Relaxed crystal structures

Er2Mo3Si4 (P21/c), relaxed in r2SCAN:
{"group": "P2_1/c", "cell": {"a": 6.812, "b": 6.874, "c": 6.691, "beta": 108.86}, "sites": [["Er", "4e", 0.3086, 0.1703, 0.4377], ["Mo", "2a", 0, 0, 0], ["Mo", "4e", 0.2511, 0.6631, 0.2515], ["Si", "4e", 0.0043, 0.6311, 0.8722], ["Si", "4e", 0.4109, 0.544, 0.6327]]}
